Relaxed structures from a DFT study of P on N's site next to a vacancy of N in GaN (P63mc)

They can include metastable forms and reference structures, such as a clean host or a free molecule. Learned potentials proposed many of the starting structures, and made any amorphous part.

A periodic cell (Ga150N148P, charge +1), relaxed in DD-r2SCAN (18.4% exact exchange):
299
Lattice="15.8551 0 0 -7.9275 13.7309 0 0 0 15.4707" pbc="T T T"
Ga -0.001 1.816 0.001
Ga 3.171 1.819 0.002
Ga 12.687 1.838 0.002
Ga -1.609 4.532 0.004
Ga 1.6 4.504 0.01
Ga 4.763 4.555 0.004
Ga 7.927 4.582 0.001
Ga -3.17 7.325 0.002
Ga 6.342 7.329 0.01
Ga 9.508 7.324 -0.001
Ga -4.801 10.072 0.001
Ga 4.716 10.081 0.012
Ga 7.901 10.075 0.004
Ga -6.348 12.814 0.001
Ga -3.195 12.85 0.002
Ga 0.012 12.8 0.003
Ga 6.351 12.818 0.005
Ga 3.205 12.881 0.005
Ga -0.01 7.098 0.091
Ga 3.16 7.204 0.06
Ga -1.737 10.177 0.079
Ga 1.947 10.166 0.075
N 0.001 1.826 1.944
N 3.171 1.827 1.945
N 6.343 1.83 1.942
N 9.515 1.834 1.942
N 12.687 1.832 1.945
N -1.588 4.566 1.949
N 4.756 4.576 1.944
N 7.926 4.579 1.944
N 11.098 4.577 1.942
N -3.169 7.323 1.948
N 6.341 7.324 1.948
N 9.51 7.324 1.943
N -4.766 10.069 1.945
N 7.922 10.07 1.944
N -6.344 12.814 1.944
N -3.175 12.821 1.947
N 0.007 12.81 1.947
N 3.183 12.83 1.948
N 6.344 12.816 1.946
N 1.591 4.564 1.951
N 0.001 7.274 2.009
N 3.17 7.324 1.962
N -1.613 10.088 2.001
N 1.651 10.087 1.996
N 4.761 10.068 1.955
Ga 0.011 9.155 2.543
Ga 1.586 0.912 2.581
Ga 4.757 0.918 2.583
Ga 7.931 0.918 2.574
Ga 11.101 0.928 2.585
Ga 14.27 0.916 2.582
Ga -0.003 3.652 2.584
Ga 3.176 3.65 2.589
Ga 6.347 3.658 2.58
Ga 9.513 3.664 2.579
Ga 12.678 3.658 2.583
Ga -1.607 6.389 2.61
Ga 1.587 6.38 2.623
Ga 4.775 6.397 2.594
Ga 7.931 6.406 2.582
Ga 11.095 6.407 2.576
Ga -3.19 9.149 2.601
Ga 3.2 9.152 2.637
Ga 6.35 9.153 2.587
Ga 9.507 9.153 2.58
Ga -4.759 11.901 2.58
Ga -1.589 11.921 2.603
Ga 1.599 11.924 2.601
Ga 4.761 11.91 2.586
Ga 7.929 11.901 2.582
N 1.586 0.914 4.524
N 4.757 0.918 4.524
N 7.929 0.92 4.518
N 11.099 0.92 4.525
N 14.269 0.915 4.524
N 0 3.659 4.525
N 3.175 3.658 4.528
N 6.343 3.662 4.523
N 9.512 3.663 4.522
N 12.681 3.661 4.525
N -1.593 6.401 4.542
N 1.596 6.399 4.548
N 4.761 6.404 4.528
N 7.927 6.408 4.524
N 11.093 6.406 4.52
N -3.179 9.15 4.537
N 0.007 9.154 4.503
N 6.344 9.152 4.528
N 9.51 9.153 4.523
N -4.758 11.901 4.522
N -1.585 11.91 4.537
N 1.59 11.908 4.537
N 4.759 11.9 4.526
N 7.928 11.899 4.524
N 3.184 9.145 4.559
Ga -0.002 7.325 5.149
Ga -1.584 10.069 5.143
Ga 0.001 1.827 5.159
Ga 3.172 1.827 5.161
Ga 6.343 1.831 5.157
Ga 9.512 1.834 5.157
Ga 12.685 1.832 5.16
Ga -1.588 4.568 5.162
Ga 1.587 4.563 5.166
Ga 4.76 4.571 5.163
Ga 7.928 4.577 5.159
Ga 11.096 4.577 5.158
Ga -3.181 7.319 5.161
Ga 3.181 7.313 5.176
Ga 6.347 7.322 5.163
Ga 9.512 7.323 5.158
Ga -4.763 10.072 5.159
Ga 1.585 10.071 5.154
Ga 4.768 10.074 5.17
Ga 7.93 10.071 5.16
Ga -6.342 12.815 5.158
Ga -3.177 12.819 5.159
Ga 0 12.826 5.158
Ga 3.178 12.824 5.159
Ga 6.346 12.818 5.159
N 0.001 1.829 7.102
N 3.171 1.83 7.103
N 6.342 1.832 7.101
N 9.512 1.833 7.101
N 12.685 1.832 7.102
N -1.586 4.569 7.101
N 1.586 4.567 7.104
N 4.757 4.576 7.106
N 7.926 4.578 7.103
N 11.097 4.578 7.101
N -3.179 7.32 7.098
N 0 7.32 7.096
N 3.178 7.318 7.111
N 6.342 7.323 7.107
N 9.511 7.324 7.102
N -4.764 10.073 7.099
N -1.588 10.071 7.091
N 1.588 10.072 7.102
N 4.764 10.074 7.11
N 7.928 10.07 7.103
N -6.343 12.816 7.102
N -3.177 12.819 7.099
N -0.001 12.825 7.095
N 3.178 12.822 7.099
N 6.345 12.817 7.102
Ga 1.585 0.914 7.735
Ga 4.757 0.917 7.735
Ga 7.927 0.921 7.736
Ga 11.099 0.922 7.733
Ga 14.27 0.917 7.734
Ga -0.002 3.656 7.736
Ga 3.173 3.657 7.738
Ga 6.344 3.66 7.737
Ga 9.512 3.663 7.735
Ga 12.681 3.661 7.735
Ga -1.595 6.401 7.716
Ga 1.587 6.398 7.717
Ga 4.763 6.402 7.74
Ga 7.929 6.407 7.737
Ga 11.094 6.406 7.737
Ga -3.18 9.152 7.716
Ga -0.006 9.153 7.714
Ga 3.179 9.152 7.717
Ga 6.349 9.153 7.735
Ga 9.512 9.154 7.736
Ga -4.759 11.901 7.735
Ga -1.587 11.909 7.715
Ga 1.586 11.916 7.711
Ga 4.76 11.908 7.732
Ga 7.929 11.901 7.736
N 1.585 0.914 9.679
N 4.756 0.918 9.679
N 7.927 0.92 9.681
N 11.098 0.923 9.677
N 14.269 0.917 9.679
N -0.001 3.66 9.68
N 3.173 3.659 9.682
N 6.342 3.662 9.683
N 9.511 3.664 9.68
N 12.68 3.662 9.678
N -1.602 6.397 9.655
N 1.596 6.395 9.66
N 4.758 6.406 9.689
N 7.925 6.409 9.683
N 11.094 6.408 9.682
N -3.188 9.148 9.656
N 3.185 9.149 9.67
N -0.006 9.152 9.666
N 6.346 9.153 9.683
N 9.508 9.154 9.681
N -4.758 11.9 9.679
N -1.587 11.917 9.656
N 1.587 11.925 9.651
N 4.757 11.907 9.678
N 7.926 11.9 9.681
Ga -0.007 7.291 10.246
Ga -1.617 10.086 10.25
Ga 1.594 10.096 10.217
Ga 0 1.829 10.312
Ga 3.17 1.827 10.311
Ga 6.341 1.831 10.313
Ga 9.511 1.835 10.312
Ga 12.685 1.834 10.309
Ga -1.59 4.573 10.307
Ga 1.585 4.566 10.309
Ga 4.757 4.571 10.315
Ga 7.927 4.578 10.313
Ga 11.096 4.578 10.313
Ga -3.174 7.324 10.306
Ga 3.168 7.312 10.283
Ga 6.345 7.323 10.315
Ga 9.512 7.324 10.314
Ga -4.762 10.07 10.31
Ga 4.771 10.081 10.282
Ga 7.93 10.072 10.315
Ga -6.342 12.816 10.312
Ga -3.174 12.819 10.308
Ga -0.004 12.82 10.306
Ga 3.172 12.828 10.305
Ga 6.346 12.821 10.312
N -0.003 7.276 12.175
N -1.624 10.091 12.179
N 1.61 10.108 12.162
N 3.176 12.826 12.249
N 0.001 1.828 12.257
N 3.169 1.829 12.255
N 6.342 1.831 12.259
N 9.51 1.835 12.257
N 12.686 1.833 12.253
N -1.587 4.571 12.252
N 1.587 4.572 12.256
N 4.753 4.582 12.263
N 7.924 4.581 12.259
N 11.097 4.581 12.258
N -3.168 7.327 12.257
N 3.16 7.33 12.274
N 6.335 7.327 12.263
N 9.51 7.325 12.26
N -4.765 10.07 12.256
N 4.761 10.081 12.258
N 7.917 10.07 12.261
N -6.345 12.814 12.257
N -3.175 12.818 12.253
N 0.002 12.81 12.258
N 6.342 12.817 12.257
Ga -0.013 9.148 12.616
Ga 3.161 9.176 12.693
Ga 1.585 0.913 12.89
Ga 4.755 0.916 12.887
Ga 7.928 0.915 12.892
Ga 11.099 0.929 12.884
Ga 14.269 0.919 12.889
Ga -0.004 3.656 12.886
Ga 3.171 3.653 12.888
Ga 6.344 3.66 12.89
Ga 9.511 3.666 12.891
Ga 12.68 3.662 12.886
Ga -1.587 6.4 12.882
Ga 1.564 6.396 12.882
Ga 4.76 6.406 12.889
Ga 7.928 6.408 12.892
Ga 11.099 6.411 12.892
Ga -3.174 9.161 12.884
Ga 6.343 9.152 12.895
Ga 9.507 9.155 12.89
Ga -4.759 11.901 12.889
Ga -1.592 11.899 12.884
Ga 1.595 11.916 12.886
Ga 4.756 11.924 12.892
Ga 7.927 11.902 12.891
N 1.585 0.911 14.836
N 4.754 0.932 14.831
N 7.935 0.908 14.838
N 11.106 0.95 14.828
N 14.266 0.912 14.835
N -0.003 3.647 14.836
N 3.187 3.642 14.834
N 6.345 3.664 14.835
N 9.507 3.67 14.835
N 12.668 3.651 14.83
N -1.614 6.345 14.833
N 1.616 6.333 14.836
N 4.748 6.419 14.839
N 7.915 6.415 14.837
N 11.095 6.413 14.837
N -3.217 9.162 14.836
P 0.112 9.166 14.822
N 6.289 9.159 14.84
N 9.476 9.154 14.835
N -4.765 11.903 14.837
N 1.656 11.949 14.834
N 4.759 11.908 14.837
N 7.922 11.898 14.836
N -1.616 11.957 14.833
Ga 6.347 1.826 15.468
Ga 9.511 1.841 15.469
Ga 11.094 4.58 15.469

A periodic cell (Ga150N148P, net moment 1 μB), relaxed in DD-r2SCAN (18.4% exact exchange):
299
Lattice="15.8551 0 0 -7.9275 13.7309 0 0 0 15.4707" pbc="T T T"
Ga -0.001 1.802 0.006
Ga 3.173 1.814 0.003
Ga 12.681 1.814 0.003
Ga -1.609 4.498 0.025
Ga 1.607 4.498 0.025
Ga 4.757 4.569 0.001
Ga 7.927 4.573 -0.001
Ga 11.096 4.569 0.001
Ga -3.173 7.316 0.005
Ga 3.171 7.316 0.005
Ga -1.75 10.15 0.037
Ga 1.748 10.15 0.037
Ga 7.927 10.062 -0.001
Ga -0.001 7.075 0.106
N 3.169 1.822 1.948
N 6.34 1.83 1.94
N 9.514 1.83 1.94
N 12.685 1.822 1.948
N 4.754 4.571 1.948
N 7.927 4.574 1.944
N 11.099 4.571 1.948
N 6.342 7.318 1.942
N 9.512 7.318 1.942
N -4.767 10.066 1.943
N 4.765 10.066 1.943
N 7.927 10.065 1.944
N -6.345 12.81 1.942
N -3.179 12.818 1.939
N -0.001 12.813 1.934
N 3.177 12.818 1.939
N 6.344 12.81 1.942
N -0.001 1.818 1.951
N -1.589 4.55 1.966
N 1.588 4.55 1.966
N -3.172 7.317 1.952
N -0.001 7.271 2.016
N 3.17 7.317 1.952
N -1.613 10.079 1.967
N 1.611 10.079 1.967
Ga -0.001 9.146 2.543
Ga 1.585 0.907 2.582
Ga 4.756 0.915 2.578
Ga 7.927 0.917 2.568
Ga 11.097 0.915 2.578
Ga 14.268 0.907 2.582
Ga -0.001 3.644 2.599
Ga 3.177 3.648 2.593
Ga 12.676 3.648 2.593
Ga 6.342 3.659 2.578
Ga 9.511 3.659 2.578
Ga -1.607 6.381 2.608
Ga 1.605 6.381 2.608
Ga 4.76 6.402 2.58
Ga 7.927 6.404 2.579
Ga 11.094 6.402 2.58
Ga -3.189 9.145 2.589
Ga 3.188 9.145 2.589
Ga 6.346 9.147 2.58
Ga 9.507 9.147 2.58
Ga -4.76 11.897 2.574
Ga -1.59 11.914 2.58
Ga 1.589 11.914 2.58
Ga 4.759 11.897 2.574
Ga 7.927 11.894 2.578
N 1.585 0.914 4.526
N 4.755 0.921 4.52
N 7.927 0.925 4.512
N 11.099 0.921 4.52
N 14.269 0.914 4.526
N -0.001 3.659 4.541
N 3.172 3.661 4.535
N 6.341 3.665 4.523
N 9.512 3.665 4.523
N 12.682 3.661 4.535
N -1.594 6.4 4.542
N 1.593 6.4 4.542
N 4.758 6.406 4.525
N 7.927 6.408 4.525
N 11.095 6.406 4.525
N -3.181 9.149 4.527
N 3.179 9.149 4.527
N -0.001 9.157 4.499
N 6.344 9.15 4.523
N 9.509 9.15 4.523
N -4.76 11.9 4.517
N -1.589 11.913 4.517
N 1.587 11.913 4.517
N 4.758 11.9 4.517
N 7.927 11.898 4.522
Ga -0.001 7.325 5.141
Ga -1.591 10.076 5.128
Ga 1.59 10.076 5.128
Ga -3.179 12.822 5.149
Ga -0.001 12.827 5.142
Ga 3.177 12.822 5.149
Ga -0.001 1.826 5.164
Ga 3.169 1.831 5.162
Ga 6.341 1.835 5.154
Ga 9.512 1.835 5.154
Ga 12.684 1.831 5.162
Ga -1.587 4.573 5.175
Ga 1.586 4.573 5.175
Ga 4.758 4.578 5.163
Ga 7.927 4.578 5.158
Ga 11.096 4.578 5.163
Ga -3.176 7.319 5.165
Ga 3.175 7.319 5.165
Ga 6.342 7.321 5.161
Ga 9.512 7.321 5.161
Ga -4.764 10.071 5.153
Ga 4.762 10.071 5.153
Ga 7.927 10.068 5.157
Ga -6.344 12.814 5.156
Ga 6.343 12.814 5.156
N -0.001 1.833 7.106
N 3.165 1.84 7.104
N 6.339 1.839 7.098
N 9.514 1.839 7.098
N 12.688 1.84 7.104
N -1.583 4.588 7.118
N 1.581 4.588 7.118
N 4.754 4.583 7.108
N 7.927 4.581 7.103
N 11.099 4.583 7.108
N -3.168 7.322 7.106
N -0.001 7.339 7.085
N 3.166 7.322 7.106
N 6.338 7.323 7.107
N 9.515 7.323 7.107
N -4.765 10.075 7.094
N -1.602 10.089 7.067
N 1.601 10.089 7.067
N 4.764 10.075 7.094
N 7.927 10.07 7.1
N -6.345 12.818 7.1
N -3.184 12.831 7.088
N -0.001 12.834 7.079
N 3.182 12.831 7.088
N 6.344 12.818 7.1
Ga 1.584 0.917 7.736
Ga 4.752 0.926 7.732
Ga 7.927 0.928 7.73
Ga 11.101 0.926 7.732
Ga 14.27 0.917 7.736
Ga -0.001 3.662 7.743
Ga 3.168 3.67 7.741
Ga 6.34 3.668 7.737
Ga 9.514 3.668 7.737
Ga 12.686 3.67 7.741
Ga -1.573 6.424 7.744
Ga 1.571 6.424 7.744
Ga 4.75 6.413 7.747
Ga 7.927 6.411 7.74
Ga 11.103 6.413 7.747
Ga -3.179 9.157 7.711
Ga -0.001 9.186 7.665
Ga 3.178 9.157 7.711
Ga 6.343 9.155 7.735
Ga 9.511 9.155 7.735
Ga -4.759 11.904 7.73
Ga -1.59 11.924 7.698
Ga 1.589 11.924 7.698
Ga 4.758 11.904 7.73
Ga 7.927 11.901 7.734
N -3.185 9.151 9.649
N 3.184 9.151 9.649
N -0.001 9.251 9.581
N -1.595 11.953 9.633
N 1.594 11.953 9.633
N 1.584 0.915 9.679
N 4.75 0.934 9.675
N 7.927 0.935 9.673
N 11.104 0.934 9.675
N 14.27 0.915 9.679
N -0.001 3.66 9.683
N 3.161 3.675 9.684
N 6.337 3.673 9.681
N 9.516 3.673 9.681
N 12.692 3.675 9.683
N -1.551 6.435 9.702
N 1.55 6.435 9.702
N 4.738 6.417 9.694
N 7.927 6.414 9.685
N 11.115 6.417 9.694
N 6.342 9.154 9.678
N 9.511 9.154 9.678
N -4.757 11.902 9.673
N 4.756 11.902 9.673
N 7.927 11.899 9.677
Ga -1.623 10.124 10.214
Ga 1.621 10.124 10.214
Ga -0.001 1.828 10.315
Ga 3.163 1.841 10.312
Ga 6.339 1.841 10.311
Ga 9.515 1.841 10.311
Ga 12.69 1.841 10.312
Ga -1.574 4.589 10.317
Ga 1.572 4.589 10.317
Ga 4.749 4.584 10.318
Ga 7.927 4.582 10.315
Ga 11.104 4.584 10.318
Ga -3.145 7.331 10.328
Ga 3.143 7.331 10.328
Ga 6.334 7.325 10.317
Ga 9.52 7.325 10.317
Ga -0.001 7.439 10.335
Ga -4.758 10.07 10.306
Ga 4.757 10.07 10.306
Ga 7.927 10.068 10.311
Ga -6.343 12.814 10.311
Ga -3.18 12.835 10.303
Ga -0.001 12.832 10.293
Ga 3.178 12.835 10.303
Ga 6.342 12.814 10.311
N -1.631 10.106 12.139
N 1.629 10.106 12.139
N -4.753 10.054 12.25
N 4.751 10.054 12.25
N -3.175 12.818 12.247
N -0.001 12.818 12.242
N 3.173 12.818 12.246
N -0.001 1.802 12.258
N 3.169 1.82 12.254
N 6.34 1.835 12.255
N 9.513 1.835 12.255
N 12.685 1.82 12.254
N -1.583 4.533 12.256
N 1.582 4.533 12.256
N 4.749 4.576 12.262
N 7.927 4.578 12.258
N 11.105 4.576 12.262
N -3.079 7.302 12.282
N 3.078 7.302 12.282
N 6.321 7.314 12.262
N 9.533 7.314 12.262
N 7.927 10.058 12.253
N -6.341 12.801 12.254
N 6.34 12.801 12.254
Ga -0.001 9.061 12.406
Ga 1.588 0.898 12.89
Ga 4.757 0.913 12.885
Ga 7.927 0.917 12.885
Ga 11.096 0.913 12.885
Ga 14.265 0.898 12.89
Ga -0.001 3.624 12.898
Ga 3.176 3.644 12.894
Ga 12.678 3.644 12.894
Ga 6.34 3.665 12.892
Ga 9.513 3.665 12.892
Ga -1.478 6.339 12.945
Ga 1.476 6.339 12.945
Ga 4.717 6.406 12.897
Ga 7.927 6.407 12.89
Ga 11.136 6.406 12.897
Ga 6.338 9.147 12.887
Ga 9.516 9.147 12.887
Ga -3.148 9.152 12.877
Ga 3.146 9.152 12.877
Ga -4.752 11.889 12.883
Ga -1.584 11.894 12.869
Ga 1.583 11.894 12.869
Ga 4.751 11.889 12.883
Ga 7.927 11.888 12.887
P -0.001 9.075 14.659
N 1.587 0.902 14.836
N 4.754 0.925 14.829
N 7.927 0.914 14.83
N 11.1 0.925 14.829
N 14.267 0.902 14.836
N -0.001 3.628 14.847
N 3.188 3.629 14.837
N 12.665 3.629 14.837
N 6.343 3.66 14.836
N 9.51 3.66 14.836
N 4.755 6.399 14.84
N 7.927 6.401 14.834
N 11.099 6.399 14.84
N -3.245 9.147 14.827
N 3.244 9.147 14.827
N 6.362 9.142 14.83
N 9.492 9.142 14.83
N -4.765 11.897 14.831
N -1.621 11.946 14.821
N 1.62 11.946 14.821
N 4.764 11.897 14.831
N 7.927 11.891 14.833
N -1.628 6.309 14.885
N 1.626 6.309 14.885
Ga 6.343 1.829 15.464
Ga 9.511 1.829 15.464
Ga 6.342 7.315 15.466
Ga 9.511 7.315 15.466
Ga -4.802 10.066 15.467
Ga 4.801 10.066 15.467
Ga -6.348 12.807 15.468
Ga -3.195 12.842 15.463
Ga -0.001 12.809 15.457
Ga 3.194 12.842 15.463
Ga 6.346 12.807 15.468

A periodic cell (Ga150N148P, charge -1), relaxed in DD-r2SCAN (18.4% exact exchange):
299
Lattice="15.8551 0 0 -7.9275 13.7309 0 0 0 15.4707" pbc="T T T"
Ga -0.001 1.796 0.005
Ga 3.174 1.807 0.003
Ga 12.679 1.807 0.003
Ga -1.61 4.487 0.033
Ga 1.609 4.487 0.033
Ga 4.753 4.568 0
Ga 11.1 4.568 0
Ga -3.166 7.306 0.002
Ga 3.165 7.306 0.002
Ga -1.73 10.135 0.015
Ga 1.729 10.135 0.015
Ga -0.001 7.066 0.104
N 3.169 1.818 1.95
N 6.34 1.83 1.939
N 9.514 1.83 1.939
N 12.684 1.818 1.95
N 4.754 4.569 1.949
N 7.927 4.574 1.945
N 11.1 4.569 1.949
N 6.342 7.316 1.941
N 9.511 7.316 1.941
N -4.768 10.064 1.939
N 4.766 10.064 1.939
N 7.927 10.062 1.943
N -6.345 12.805 1.942
N -3.179 12.816 1.935
N -0.001 12.816 1.927
N 3.178 12.817 1.935
N 6.344 12.805 1.942
N -0.001 1.81 1.953
N -1.589 4.538 1.978
N 1.587 4.538 1.978
N -3.176 7.316 1.955
N -0.001 7.272 2.019
N 3.174 7.316 1.955
N -1.609 10.076 1.953
N 1.608 10.076 1.953
Ga -0.001 9.143 2.535
Ga 1.586 0.902 2.582
Ga 4.757 0.913 2.576
Ga 7.927 0.917 2.564
Ga 11.097 0.913 2.576
Ga 14.268 0.902 2.582
Ga -0.001 3.637 2.605
Ga 3.178 3.644 2.596
Ga 12.676 3.644 2.596
Ga 6.342 3.66 2.578
Ga 9.512 3.66 2.578
Ga -1.607 6.377 2.599
Ga 1.605 6.377 2.599
Ga 4.759 6.402 2.58
Ga 7.927 6.405 2.578
Ga 11.095 6.402 2.58
Ga -3.187 9.142 2.579
Ga 3.186 9.142 2.579
Ga 6.345 9.145 2.577
Ga 9.509 9.145 2.577
Ga -4.76 11.893 2.571
Ga -1.589 11.91 2.567
Ga 1.588 11.91 2.567
Ga 4.758 11.893 2.571
Ga 7.927 11.891 2.577
N 1.585 0.912 4.527
N 4.755 0.923 4.519
N 7.927 0.928 4.509
N 11.099 0.923 4.519
N 14.269 0.912 4.527
N -0.001 3.656 4.546
N 3.173 3.66 4.538
N 6.341 3.666 4.524
N 9.512 3.666 4.524
N 12.68 3.66 4.538
N -1.595 6.399 4.535
N 1.593 6.399 4.535
N 4.759 6.406 4.526
N 7.927 6.409 4.525
N 11.095 6.406 4.526
N -3.183 9.149 4.516
N 3.182 9.149 4.516
N 6.344 9.15 4.522
N 9.509 9.15 4.522
N -0.001 9.162 4.491
N -4.76 11.9 4.515
N -1.59 11.918 4.503
N 1.588 11.918 4.503
N 4.758 11.9 4.515
N 7.927 11.896 4.522
Ga -0.001 7.325 5.131
Ga -1.596 10.08 5.112
Ga 1.594 10.08 5.112
Ga -3.178 12.823 5.144
Ga -0.001 12.828 5.133
Ga 3.177 12.823 5.144
Ga -0.001 1.826 5.168
Ga 3.169 1.831 5.163
Ga 6.341 1.836 5.153
Ga 9.513 1.836 5.153
Ga 12.685 1.831 5.163
Ga -1.587 4.576 5.176
Ga 1.585 4.576 5.176
Ga 4.757 4.58 5.166
Ga 7.927 4.58 5.16
Ga 11.097 4.58 5.166
Ga -3.173 7.32 5.161
Ga 3.172 7.32 5.161
Ga 6.34 7.321 5.163
Ga 9.513 7.321 5.163
Ga -4.762 10.07 5.151
Ga 4.76 10.07 5.151
Ga 7.927 10.066 5.157
Ga -6.344 12.813 5.157
Ga 6.342 12.813 5.157
N -1.615 10.102 7.041
N 1.614 10.102 7.041
N -0.001 1.834 7.108
N 3.163 1.843 7.104
N 6.338 1.844 7.096
N 9.515 1.844 7.096
N 12.69 1.843 7.104
N -1.581 4.594 7.116
N 1.579 4.594 7.116
N 4.752 4.588 7.11
N 7.927 4.584 7.105
N 11.101 4.588 7.11
N -3.164 7.324 7.101
N -0.001 7.349 7.069
N 3.163 7.324 7.101
N 6.336 7.323 7.109
N 9.517 7.323 7.109
N -4.766 10.076 7.091
N 4.764 10.076 7.091
N 7.927 10.069 7.101
N -6.345 12.818 7.099
N -3.187 12.837 7.082
N -0.001 12.84 7.069
N 3.185 12.837 7.082
N 6.344 12.818 7.1
Ga -0.001 9.208 7.626
Ga 1.584 0.918 7.739
Ga 4.751 0.93 7.732
Ga 7.927 0.932 7.728
Ga 11.103 0.93 7.732
Ga 14.27 0.918 7.739
Ga -0.001 3.667 7.747
Ga 3.163 3.676 7.745
Ga 6.338 3.673 7.74
Ga 9.516 3.673 7.74
Ga 12.691 3.676 7.745
Ga 7.927 6.415 7.745
Ga -3.175 9.158 7.709
Ga 3.173 9.158 7.709
Ga 6.34 9.156 7.738
Ga 9.513 9.156 7.738
Ga -4.757 11.904 7.729
Ga -1.591 11.929 7.691
Ga 1.59 11.929 7.691
Ga 4.756 11.904 7.729
Ga 7.927 11.9 7.735
Ga -1.564 6.433 7.753
Ga 1.562 6.433 7.753
Ga 4.742 6.418 7.754
Ga 11.112 6.418 7.754
N -0.001 9.319 9.504
N -3.179 9.152 9.644
N 3.178 9.152 9.644
N -1.6 11.975 9.622
N 1.598 11.975 9.622
N 1.584 0.913 9.68
N 4.747 0.943 9.673
N 7.927 0.947 9.67
N 11.107 0.943 9.673
N 14.269 0.913 9.68
N -0.001 3.658 9.683
N 3.157 3.68 9.683
N 6.335 3.681 9.683
N 9.518 3.681 9.683
N 12.697 3.68 9.683
N -1.533 6.445 9.698
N 1.531 6.445 9.698
N 4.726 6.424 9.7
N 7.927 6.419 9.69
N 11.127 6.424 9.7
N 6.34 9.154 9.679
N 9.513 9.154 9.679
N -4.756 11.902 9.672
N 4.754 11.902 9.672
N 7.927 11.897 9.678
Ga -1.616 10.139 10.199
Ga 1.614 10.139 10.199
Ga -0.001 1.829 10.318
Ga 3.16 1.847 10.315
Ga 6.336 1.848 10.311
Ga 9.517 1.848 10.311
Ga 12.694 1.847 10.315
Ga -1.567 4.602 10.329
Ga 1.565 4.602 10.329
Ga 4.742 4.589 10.322
Ga 7.927 4.587 10.317
Ga 11.112 4.589 10.322
Ga -3.116 7.331 10.348
Ga 3.114 7.331 10.348
Ga 6.326 7.325 10.322
Ga 9.528 7.325 10.322
Ga -4.749 10.066 10.308
Ga 4.747 10.066 10.308
Ga 7.927 10.064 10.313
Ga -6.342 12.812 10.312
Ga -3.181 12.842 10.302
Ga -0.001 12.841 10.287
Ga 3.179 12.842 10.302
Ga 6.34 12.812 10.312
Ga -0.001 7.521 10.356
N -1.64 10.139 12.125
N 1.638 10.139 12.125
N -3.178 12.826 12.245
N -0.001 12.832 12.236
N 3.176 12.826 12.245
N -0.001 1.778 12.259
N 3.172 1.809 12.256
N 6.339 1.841 12.255
N 9.514 1.841 12.255
N 12.682 1.809 12.256
N -1.592 4.491 12.257
N 1.591 4.491 12.257
N 4.746 4.575 12.265
N 7.927 4.579 12.259
N 11.108 4.576 12.265
N -3.022 7.283 12.298
N 3.021 7.284 12.298
N 6.309 7.307 12.266
N 9.545 7.307 12.266
Ga -0.001 9.047 12.312
N -4.745 10.044 12.25
N 4.743 10.044 12.25
N 7.927 10.049 12.255
N -6.339 12.789 12.255
N 6.338 12.789 12.255
Ga 1.592 0.889 12.889
Ga 4.758 0.913 12.884
Ga 7.927 0.924 12.881
Ga 11.096 0.913 12.884
Ga 14.262 0.889 12.889
Ga -0.001 3.605 12.893
Ga 3.172 3.639 12.895
Ga 12.682 3.639 12.895
Ga 6.337 3.672 12.892
Ga 9.517 3.672 12.892
Ga 4.676 6.409 12.896
Ga 7.927 6.409 12.889
Ga 11.177 6.409 12.896
Ga -3.12 9.138 12.868
Ga 3.118 9.138 12.868
Ga 6.331 9.141 12.886
Ga 9.523 9.141 12.886
Ga -4.745 11.879 12.879
Ga -1.584 11.9 12.861
Ga 1.582 11.9 12.861
Ga 4.744 11.879 12.879
Ga 7.927 11.88 12.886
Ga -1.319 6.301 12.977
Ga 1.317 6.301 12.977
P -0.001 9.05 14.598
N 1.588 0.894 14.838
N 4.756 0.92 14.83
N 7.927 0.916 14.828
N 11.097 0.92 14.83
N 14.265 0.894 14.838
N 3.192 3.618 14.842
N 12.662 3.618 14.842
N 6.344 3.66 14.838
N 9.51 3.66 14.838
N 4.755 6.396 14.84
N 7.927 6.4 14.834
N 11.098 6.396 14.84
N -3.241 9.142 14.824
N 3.239 9.142 14.824
N 6.36 9.14 14.83
N 9.493 9.14 14.83
N -4.763 11.892 14.829
N -1.618 11.943 14.817
N 1.616 11.943 14.817
N 4.762 11.892 14.829
N 7.927 11.886 14.833
N -0.001 3.615 14.851
N -1.639 6.291 14.928
N 1.638 6.291 14.928
Ga -0.001 12.808 15.448
Ga 6.342 1.829 15.462
Ga 9.511 1.829 15.462
Ga 7.927 4.574 15.468
Ga 6.339 7.311 15.461
Ga 9.515 7.311 15.461
Ga -4.795 10.059 15.46
Ga 4.793 10.059 15.46
Ga 7.927 10.056 15.467
Ga -6.346 12.8 15.466
Ga -3.191 12.835 15.458
Ga 3.19 12.835 15.458
Ga 6.344 12.8 15.466
